Relaxed crystal structures

LiSc4GeTe4 (I4/m), relaxed in r2SCAN+rVV10:
{"group": "I4/m", "cell": {"a": 9.163, "c": 5.869}, "sites": [["Li", "2a", 0, 0, 0], ["Sc", "8h", 0.2274, 0.406, 0], ["Ge", "2b", 0, 0, 0.5], ["Te", "8h", 0.0946, 0.6965, 0]]}
